Relaxed crystal structures

ScZrTc3Ru (P63mc), relaxed in r2SCAN:
{"group": "P6_3mc", "cell": {"a": 5.094, "c": 8.908}, "sites": [["Sc", "2b", "1/3", "2/3", 0], ["Zr", "2b", "1/3", "2/3", 0.3711], ["Ru", "2a", 0, 0, 0.4375], ["Tc", "6c", 0.171, 0.829, 0.6862]]}

ScZrTc2 (Fm-3m), relaxed in PBEsol:
{"group": "Fm-3m", "cell": {"a": 6.446}, "sites": [["Sc", "4a", 0, 0, 0], ["Zr", "4b", 0.5, 0.5, 0.5], ["Tc", "8c", 0.25, 0.25, 0.25]]}

ScZrTc4 (P-3m1), relaxed in r2SCAN:
{"group": "P-3m1", "cell": {"a": 5.205, "c": 8.638}, "sites": [["Sc", "2d", "1/3", "2/3", 0.0609], ["Zr", "2d", "1/3", "2/3", 0.4345], ["Tc", "1a", 0, 0, 0], ["Tc", "1b", 0, 0, 0.5], ["Tc", "6i", 0.8283, 0.1717, 0.2496]]}

MgZrTc4 (P63mc), relaxed in r2SCAN:
{"group": "P6_3mc", "cell": {"a": 5.194, "c": 8.497}, "sites": [["Mg", "2b", "1/3", "2/3", 0], ["Zr", "2b", "1/3", "2/3", 0.3735], ["Tc", "2a", 0, 0, 0.4365], ["Tc", "6c", 0.173, 0.827, 0.6848]]}

Sc3MgZr4Tc16 (P3m1), relaxed in r2SCAN:
{"group": "P3m1", "cell": {"a": 5.204, "c": 17.192}, "sites": [["Mg", "1b", "1/3", "2/3", 0.0008], ["Sc", "1b", "1/3", "2/3", 0.4999], ["Sc", "1c", "2/3", "1/3", 0.2488], ["Sc", "1c", "2/3", "1/3", 0.7511], ["Zr", "1b", "1/3", "2/3", 0.1848], ["Zr", "1b", "1/3", "2/3", 0.6881], ["Zr", "1c", "2/3", "1/3", 0.4369], ["Zr", "1c", "2/3", "1/3", 0.9386], ["Tc", "1a", 0, 0, 0.2185], ["Tc", "1a", 0, 0, 0.4685], ["Tc", "1a", 0, 0, 0.7205], ["Tc", "1a", 0, 0, 0.9688], ["Tc", "3d", 0.1723, 0.8277, 0.3426], ["Tc", "3d", 0.1723, 0.8277, 0.845], ["Tc", "3d", 0.8277, 0.1723, 0.0928], ["Tc", "3d", 0.8286, 0.1714, 0.5939]]}

LiSc3Zr4Tc16 (P3m1), relaxed in r2SCAN:
{"group": "P3m1", "cell": {"a": 5.202, "c": 17.121}, "sites": [["Li", "1b", "1/3", "2/3", 0.0012], ["Sc", "1b", "1/3", "2/3", 0.5], ["Sc", "1c", "2/3", "1/3", 0.2483], ["Sc", "1c", "2/3", "1/3", 0.7523], ["Zr", "1b", "1/3", "2/3", 0.1835], ["Zr", "1b", "1/3", "2/3", 0.6892], ["Zr", "1c", "2/3", "1/3", 0.4369], ["Zr", "1c", "2/3", "1/3", 0.9403], ["Tc", "1a", 0, 0, 0.2176], ["Tc", "1a", 0, 0, 0.4685], ["Tc", "1a", 0, 0, 0.7209], ["Tc", "1a", 0, 0, 0.9695], ["Tc", "3d", 0.1724, 0.8276, 0.3418], ["Tc", "3d", 0.1724, 0.8276, 0.8466], ["Tc", "3d", 0.8275, 0.1725, 0.0919], ["Tc", "3d", 0.8284, 0.1716, 0.5944]]}

ScMgZr2Tc8 (P3m1), relaxed in r2SCAN:
{"group": "P3m1", "cell": {"a": 5.2, "c": 8.565}, "sites": [["Mg", "1b", "1/3", "2/3", 0.001], ["Sc", "1c", "2/3", "1/3", 0.4992], ["Zr", "1b", "1/3", "2/3", 0.371], ["Zr", "1c", "2/3", "1/3", 0.8758], ["Tc", "1a", 0, 0, 0.4382], ["Tc", "1a", 0, 0, 0.9361], ["Tc", "3d", 0.1725, 0.8275, 0.687], ["Tc", "3d", 0.8279, 0.1721, 0.1852]]}

Sc3Zr4Tc16Al (P3m1), relaxed in PBEsol:
{"group": "P3m1", "cell": {"a": 5.155, "c": 17.062}, "sites": [["Al", "1b", "1/3", "2/3", 0.0013], ["Sc", "1b", "1/3", "2/3", 0.4999], ["Sc", "1c", "2/3", "1/3", 0.2482], ["Sc", "1c", "2/3", "1/3", 0.7519], ["Zr", "1b", "1/3", "2/3", 0.1825], ["Zr", "1b", "1/3", "2/3", 0.6885], ["Zr", "1c", "2/3", "1/3", 0.4366], ["Zr", "1c", "2/3", "1/3", 0.9389], ["Tc", "1a", 0, 0, 0.2177], ["Tc", "1a", 0, 0, 0.4685], ["Tc", "1a", 0, 0, 0.722], ["Tc", "1a", 0, 0, 0.969], ["Tc", "3d", 0.1719, 0.8281, 0.3423], ["Tc", "3d", 0.1727, 0.8273, 0.8459], ["Tc", "3d", 0.8277, 0.1723, 0.0915], ["Tc", "3d", 0.829, 0.171, 0.5943]]}

Sc3Zr4Tc16Zn (P3m1), relaxed in PBEsol:
{"group": "P3m1", "cell": {"a": 5.159, "c": 17.016}, "sites": [["Zn", "1b", "1/3", "2/3", 0.0013], ["Sc", "1b", "1/3", "2/3", 0.4999], ["Sc", "1c", "2/3", "1/3", 0.2479], ["Sc", "1c", "2/3", "1/3", 0.7522], ["Zr", "1b", "1/3", "2/3", 0.1822], ["Zr", "1b", "1/3", "2/3", 0.689], ["Zr", "1c", "2/3", "1/3", 0.4367], ["Zr", "1c", "2/3", "1/3", 0.9399], ["Tc", "1a", 0, 0, 0.2172], ["Tc", "1a", 0, 0, 0.4682], ["Tc", "1a", 0, 0, 0.7218], ["Tc", "1a", 0, 0, 0.9687], ["Tc", "3d", 0.1721, 0.8279, 0.3417], ["Tc", "3d", 0.1726, 0.8274, 0.8463], ["Tc", "3d", 0.8275, 0.1725, 0.0915], ["Tc", "3d", 0.829, 0.171, 0.5943]]}

Sc3MgZr4CrTc15 (P3m1), relaxed in r2SCAN:
{"group": "P3m1", "cell": {"a": 5.194, "c": 17.194}, "sites": [["Mg", "1b", "1/3", "2/3", 0.0012], ["Sc", "1b", "1/3", "2/3", 0.5002], ["Sc", "1c", "2/3", "1/3", 0.2486], ["Sc", "1c", "2/3", "1/3", 0.7518], ["Zr", "1b", "1/3", "2/3", 0.185], ["Zr", "1b", "1/3", "2/3", 0.6884], ["Zr", "1c", "2/3", "1/3", 0.4368], ["Zr", "1c", "2/3", "1/3", 0.9383], ["Tc", "1a", 0, 0, 0.2182], ["Tc", "1a", 0, 0, 0.4688], ["Tc", "1a", 0, 0, 0.7201], ["Cr", "1a", 0, 0, 0.9706], ["Tc", "3d", 0.1719, 0.8281, 0.3425], ["Tc", "3d", 0.1711, 0.8289, 0.8461], ["Tc", "3d", 0.8285, 0.1715, 0.0923], ["Tc", "3d", 0.8284, 0.1716, 0.5943]]}

Sc3MgZr4VTc15 (P3m1), relaxed in PBEsol:
{"group": "P3m1", "cell": {"a": 5.186, "c": 16.899}, "sites": [["Mg", "1b", "1/3", "2/3", 0.0011], ["Sc", "1b", "1/3", "2/3", 0.5004], ["Sc", "1c", "2/3", "1/3", 0.2478], ["Sc", "1c", "2/3", "1/3", 0.7513], ["Zr", "1b", "1/3", "2/3", 0.1857], ["Zr", "1b", "1/3", "2/3", 0.6901], ["Zr", "1c", "2/3", "1/3", 0.4369], ["Zr", "1c", "2/3", "1/3", 0.9381], ["Tc", "1a", 0, 0, 0.2166], ["Tc", "1a", 0, 0, 0.4689], ["Tc", "1a", 0, 0, 0.7207], ["V", "1a", 0, 0, 0.9688], ["Tc", "3d", 0.1717, 0.8283, 0.342], ["Tc", "3d", 0.1706, 0.8294, 0.8475], ["Tc", "3d", 0.8286, 0.1714, 0.0906], ["Tc", "3d", 0.8285, 0.1715, 0.5947]]}

Sc3Zr4Tc16Zn (P3m1), relaxed in r2SCAN:
{"group": "P3m1", "cell": {"a": 5.192, "c": 17.147}, "sites": [["Zn", "1b", "1/3", "2/3", 0.0015], ["Sc", "1b", "1/3", "2/3", 0.4999], ["Sc", "1c", "2/3", "1/3", 0.2478], ["Sc", "1c", "2/3", "1/3", 0.7522], ["Zr", "1b", "1/3", "2/3", 0.1823], ["Zr", "1b", "1/3", "2/3", 0.6891], ["Zr", "1c", "2/3", "1/3", 0.4366], ["Zr", "1c", "2/3", "1/3", 0.94], ["Tc", "1a", 0, 0, 0.2173], ["Tc", "1a", 0, 0, 0.4682], ["Tc", "1a", 0, 0, 0.7222], ["Tc", "1a", 0, 0, 0.9689], ["Tc", "3d", 0.1723, 0.8277, 0.3417], ["Tc", "3d", 0.1729, 0.8271, 0.8465], ["Tc", "3d", 0.8271, 0.1729, 0.0913], ["Tc", "3d", 0.8288, 0.1712, 0.5944]]}
